Relaxed structures: Fm-3m Ir(100) on P42/n Zr3Ge(100)

8 cells of Ir(100) on 1 of Zr3Ge(100), with [011] along [001]; the film is strained by +2.2% and +0.7% in the plane and −1.0% along its normal. The learned potential PET-MAD placed the film on the substrate, for up to three pairs of terminations. DFT then relaxed up to 6 Å on each side of the interface, with the rest of the substrate held and the rest of the film rigid, and the same atoms of each slab alone.

The interface (Ge12Ir56Zr36), relaxed in r2SCAN+rVV10:
104
Lattice="5.4603 0 0 0 11.0786 0 0 0 43.2" pbc="T T F"
Ge 1.274 3.308 7.309
Zr 4.08 3.885 7.32
Zr 2.435 10.018 8.024
Zr 5.428 0.938 8.193
Zr 1.501 5.831 8.463
Zr 5.366 8.645 8.891
Ge 4.264 6.015 9.008
Zr 2.728 1.977 9.269
Zr 0.044 3.531 10.033
Ge 3.926 10.632 10.179
Zr 2.703 7.966 10.348
Zr 1.232 10.804 10.872
Zr 2.872 4.658 11.19
Zr 0.177 6.695 11.417
Ge 1.59 2.29 11.983
Zr 4.265 1.544 12.124
Zr 4.251 9.531 12.712
Ge 1.566 8.812 12.875
Zr 0.182 4.361 13.324
Zr 2.912 6.447 13.595
Zr 1.209 0.295 13.964
Zr 2.769 3.147 14.414
Ge 3.894 0.459 14.683
Zr 0.039 7.536 14.808
Zr 2.691 9.081 15.564
Ge 4.296 5.08 15.689
Zr 5.421 2.392 15.959
Zr 1.521 5.244 16.408
Zr 5.278 10.171 16.777
Zr 2.548 1.178 17.048
Ge 1.164 7.806 17.497
Zr 3.939 7.087 17.66
Zr 3.883 4.024 18.313
Ge 1.093 3.351 18.419
Zr 2.595 9.844 18.722
Zr 5.086 0.987 19.146
Zr 1.665 5.926 19.626
Zr 5.428 8.77 19.856
Zr 2.4 1.832 20.238
Ge 4.421 6.109 20.322
Zr 0.065 3.578 21.118
Ge 3.717 10.496 21.065
Zr 3.391 8.085 22.309
Zr 3.157 4.711 22.522
Zr 0.637 6.789 22.54
Zr 0.894 10.181 22.482
Zr 3.745 1.458 22.793
Ge 1.028 1.884 22.993
Ir 4.943 3.369 24.341
Ir 2.143 8.743 24.544
Ir 2.232 3.26 24.639
Ir 2.155 5.981 24.598
Ir 4.83 6.006 24.603
Ir 4.894 8.757 24.56
Ir 4.95 0.341 24.677
Ir 2.18 0.371 24.671
Ir 0.813 1.8 26.498
Ir 3.562 1.836 26.497
Ir 3.551 4.547 26.5
Ir 0.791 4.587 26.464
Ir 3.521 7.344 26.476
Ir 0.78 7.38 26.471
Ir 3.541 10.083 26.483
Ir 0.817 10.068 26.563
Ir 2.182 0.428 28.373
Ir 4.903 0.427 28.381
Ir 2.171 3.196 28.376
Ir 4.912 3.196 28.375
Ir 2.173 5.969 28.371
Ir 4.907 5.963 28.377
Ir 2.177 8.711 28.399
Ir 4.896 8.716 28.398
Ir 0.809 1.809 30.276
Ir 3.539 1.809 30.276
Ir 0.809 4.579 30.276
Ir 3.539 4.579 30.276
Ir 0.809 7.348 30.276
Ir 3.539 7.348 30.276
Ir 0.809 10.118 30.276
Ir 3.539 10.118 30.276
Ir 2.175 0.424 32.187
Ir 4.905 0.424 32.187
Ir 2.175 3.193 32.187
Ir 4.905 3.193 32.187
Ir 2.175 5.963 32.187
Ir 4.905 5.963 32.187
Ir 2.175 8.733 32.187
Ir 4.905 8.733 32.187
Ir 0.812 1.806 34.097
Ir 3.542 1.806 34.097
Ir 0.812 4.576 34.097
Ir 3.542 4.576 34.097
Ir 0.812 7.345 34.097
Ir 3.542 7.345 34.097
Ir 0.812 10.115 34.097
Ir 3.542 10.115 34.097
Ir 2.179 0.419 35.89
Ir 4.909 0.419 35.89
Ir 2.179 3.189 35.89
Ir 4.909 3.189 35.89
Ir 2.179 5.958 35.89
Ir 4.909 5.958 35.89
Ir 2.179 8.728 35.89
Ir 4.909 8.728 35.89

The strained slab of Fm-3m Ir(100) alone (Ir56), relaxed in r2SCAN+rVV10:
56
Lattice="5.4603 0 0 0 11.0786 0 0 0 25.6" pbc="T T F"
Ir 2.152 0.42 7.212
Ir 4.883 0.42 7.212
Ir 2.152 3.19 7.212
Ir 4.883 3.19 7.212
Ir 2.152 5.96 7.212
Ir 4.883 5.96 7.212
Ir 2.152 8.729 7.212
Ir 4.883 8.729 7.212
Ir 0.788 1.804 8.991
Ir 3.518 1.805 8.991
Ir 0.788 4.574 8.991
Ir 3.518 4.574 8.991
Ir 0.788 7.344 8.991
Ir 3.518 7.344 8.991
Ir 0.788 10.114 8.991
Ir 3.518 10.114 8.991
Ir 2.153 0.42 10.909
Ir 4.883 0.42 10.909
Ir 2.153 3.189 10.909
Ir 4.883 3.189 10.909
Ir 2.153 5.959 10.909
Ir 4.883 5.959 10.909
Ir 2.153 8.729 10.909
Ir 4.883 8.729 10.909
Ir 0.787 1.805 12.799
Ir 3.517 1.805 12.799
Ir 0.787 4.575 12.799
Ir 3.517 4.575 12.799
Ir 0.787 7.344 12.799
Ir 3.517 7.344 12.799
Ir 0.787 10.114 12.799
Ir 3.517 10.114 12.799
Ir 2.153 0.42 14.711
Ir 4.883 0.42 14.711
Ir 2.153 3.189 14.711
Ir 4.883 3.189 14.711
Ir 2.153 5.959 14.711
Ir 4.883 5.959 14.711
Ir 2.153 8.729 14.711
Ir 4.883 8.729 14.711
Ir 0.79 1.802 16.621
Ir 3.52 1.802 16.621
Ir 0.79 4.572 16.621
Ir 3.52 4.572 16.621
Ir 0.79 7.341 16.621
Ir 3.52 7.341 16.621
Ir 0.79 10.111 16.621
Ir 3.52 10.111 16.621
Ir 2.157 0.415 18.414
Ir 4.887 0.415 18.414
Ir 2.157 3.184 18.414
Ir 4.887 3.184 18.414
Ir 2.157 5.954 18.414
Ir 4.887 5.954 18.414
Ir 2.157 8.724 18.414
Ir 4.887 8.724 18.414

The interface (Ge12Ir56Zr36), relaxed in r2SCAN+rVV10:
104
Lattice="5.4603 0 0 0 11.0786 0 0 0 43.2" pbc="T T F"
Ge 1.363 7.91 7.356
Zr 4.044 7.181 7.487
Ge 1.189 3.239 8.047
Zr 4.011 4.002 7.992
Zr 2.559 9.992 8.677
Zr 5.386 0.949 8.959
Zr 1.455 5.771 9.071
Zr 5.376 8.69 9.687
Ge 4.235 5.976 9.898
Zr 2.7 2.026 10.005
Zr 0.007 3.51 10.784
Ge 3.914 10.656 10.94
Zr 2.721 7.941 11.118
Zr 1.229 10.797 11.616
Zr 2.869 4.634 11.988
Zr 0.156 6.697 12.267
Ge 1.566 2.267 12.717
Zr 4.251 1.547 12.88
Zr 4.251 9.531 13.471
Ge 1.566 8.812 13.635
Zr 0.182 4.361 14.083
Zr 2.912 6.447 14.354
Zr 1.209 0.295 14.723
Zr 2.769 3.147 15.173
Ge 3.894 0.459 15.443
Zr 0.039 7.536 15.568
Zr 2.691 9.081 16.323
Ge 4.296 5.08 16.448
Zr 5.421 2.392 16.718
Zr 1.521 5.244 17.168
Zr 5.278 10.171 17.537
Zr 2.548 1.178 17.807
Ge 1.145 7.829 18.181
Zr 3.903 7.094 18.259
Zr 3.943 3.884 19.106
Ge 1.21 3.215 19.348
Zr 2.401 9.89 19.674
Zr 5.121 1.013 19.909
Zr 1.5 5.907 20.123
Zr 5.148 8.898 20.37
Ge 4.295 6.053 20.726
Zr 2.728 2.077 21.974
Zr 0.056 3.537 22.096
Ge 3.582 10.653 22.149
Zr 2.875 8.052 22.273
Zr 0.768 10.629 22.598
Zr 2.849 5.017 22.809
Zr 0.228 7.158 22.799
Ir 4.276 0.792 24.439
Ir 4.276 9.095 24.409
Ir 1.497 3.469 24.49
Ir 4.296 3.481 24.494
Ir 1.594 0.838 24.608
Ir 1.566 9.052 24.591
Ir 1.587 6.319 24.746
Ir 4.244 6.303 24.698
Ir 0.178 2.114 26.436
Ir 0.186 4.862 26.448
Ir 0.198 10.487 26.43
Ir 2.96 10.5 26.401
Ir 2.945 2.17 26.477
Ir 2.926 4.84 26.494
Ir 2.954 7.74 26.498
Ir 0.174 7.779 26.476
Ir 1.564 0.766 28.346
Ir 4.292 0.768 28.348
Ir 1.56 6.318 28.331
Ir 4.294 6.303 28.344
Ir 1.565 9.106 28.341
Ir 1.553 3.518 28.353
Ir 4.3 3.524 28.364
Ir 4.298 9.106 28.353
Ir 0.197 2.157 30.243
Ir 2.927 2.157 30.243
Ir 0.197 4.926 30.243
Ir 2.927 4.926 30.243
Ir 0.197 7.696 30.243
Ir 2.927 7.696 30.243
Ir 0.197 10.466 30.243
Ir 2.927 10.466 30.243
Ir 1.563 0.771 32.155
Ir 4.293 0.771 32.155
Ir 1.563 3.541 32.155
Ir 4.293 3.541 32.155
Ir 1.563 6.311 32.155
Ir 4.293 6.311 32.155
Ir 1.563 9.08 32.155
Ir 4.293 9.08 32.155
Ir 0.199 2.154 34.065
Ir 2.929 2.154 34.065
Ir 0.199 4.923 34.065
Ir 2.929 4.923 34.065
Ir 0.199 7.693 34.065
Ir 2.929 7.693 34.065
Ir 0.199 10.463 34.065
Ir 2.929 10.463 34.065
Ir 1.567 0.767 35.858
Ir 4.297 0.767 35.858
Ir 1.567 3.536 35.858
Ir 4.297 3.536 35.858
Ir 1.567 6.306 35.858
Ir 4.297 6.306 35.858
Ir 1.567 9.075 35.858
Ir 4.297 9.075 35.858

The interface (Ge12Ir56Zr36), relaxed in r2SCAN+rVV10:
104
Lattice="5.4603 0 0 0 11.0786 0 0 0 43.2" pbc="T T F"
Zr 2.363 10.204 7.411
Zr 5.452 0.844 7.632
Zr 1.574 5.7 7.988
Zr 5.414 8.619 8.299
Ge 4.33 5.969 8.44
Zr 2.675 2.034 8.649
Zr 0.001 3.552 9.378
Ge 3.917 10.636 9.57
Zr 2.723 7.969 9.686
Zr 1.23 10.785 10.291
Zr 2.851 4.67 10.641
Zr 0.242 6.699 10.829
Ge 1.566 2.291 11.348
Zr 4.249 1.547 11.488
Zr 4.247 9.521 12.108
Ge 1.577 8.795 12.268
Zr 0.182 4.361 12.714
Zr 2.912 6.447 12.985
Zr 1.209 0.295 13.354
Zr 2.769 3.147 13.804
Ge 3.894 0.459 14.074
Zr 0.039 7.536 14.198
Zr 2.691 9.081 14.954
Ge 4.296 5.08 15.079
Zr 5.421 2.392 15.349
Zr 1.521 5.244 15.799
Zr 5.278 10.171 16.168
Zr 2.548 1.178 16.438
Ge 1.164 7.806 16.887
Zr 3.939 7.087 17.051
Zr 3.939 3.992 17.641
Ge 1.164 3.272 17.805
Zr 2.53 9.905 18.153
Zr 5.229 0.974 18.422
Zr 1.503 5.802 18.965
Zr 5.413 8.649 19.323
Ge 4.262 5.973 19.71
Zr 2.697 2.112 19.785
Ge 3.899 10.673 20.384
Zr 5.435 3.545 20.518
Zr 2.619 7.983 20.695
Zr 1.221 10.943 21.19
Zr 2.905 4.677 22.05
Zr 0.231 6.495 22.156
Ge 1.479 2.3 22.411
Zr 4.166 1.377 22.516
Zr 4.19 9.282 22.682
Ge 1.466 9.103 23.025
Ir 0.068 5.139 24.436
Ir 2.842 7.724 24.424
Ir 0.095 10.779 24.385
Ir 2.808 10.801 24.424
Ir 0.065 2.422 24.541
Ir 2.802 2.44 24.521
Ir 2.797 5.121 24.603
Ir 0.05 7.81 24.559
Ir 4.153 9.315 26.34
Ir 1.433 1.028 26.387
Ir 4.175 0.988 26.352
Ir 1.43 3.789 26.424
Ir 4.168 3.755 26.382
Ir 1.421 6.481 26.419
Ir 4.171 6.501 26.393
Ir 1.445 9.289 26.363
Ir 0.074 10.679 28.242
Ir 0.07 2.371 28.29
Ir 2.805 2.372 28.287
Ir 0.069 5.136 28.308
Ir 2.8 5.141 28.305
Ir 0.068 7.929 28.258
Ir 2.803 7.924 28.251
Ir 2.801 10.69 28.252
Ir 1.436 0.99 30.169
Ir 4.167 0.99 30.169
Ir 1.436 3.76 30.169
Ir 4.167 3.76 30.169
Ir 1.436 6.529 30.169
Ir 4.167 6.529 30.169
Ir 1.436 9.299 30.169
Ir 4.167 9.299 30.169
Ir 0.072 2.374 32.081
Ir 2.802 2.374 32.081
Ir 0.072 5.144 32.081
Ir 2.802 5.144 32.081
Ir 0.072 7.913 32.081
Ir 2.802 7.913 32.081
Ir 0.072 10.683 32.081
Ir 2.802 10.683 32.081
Ir 1.439 0.987 33.99
Ir 4.169 0.987 33.99
Ir 1.439 3.756 33.99
Ir 4.169 3.756 33.99
Ir 1.439 6.526 33.99
Ir 4.169 6.526 33.99
Ir 1.439 9.296 33.99
Ir 4.169 9.296 33.99
Ir 0.076 2.369 35.784
Ir 2.806 2.369 35.784
Ir 0.076 5.139 35.784
Ir 2.806 5.139 35.784
Ir 0.076 7.909 35.784
Ir 2.806 7.909 35.784
Ir 0.076 10.678 35.784
Ir 2.806 10.678 35.784
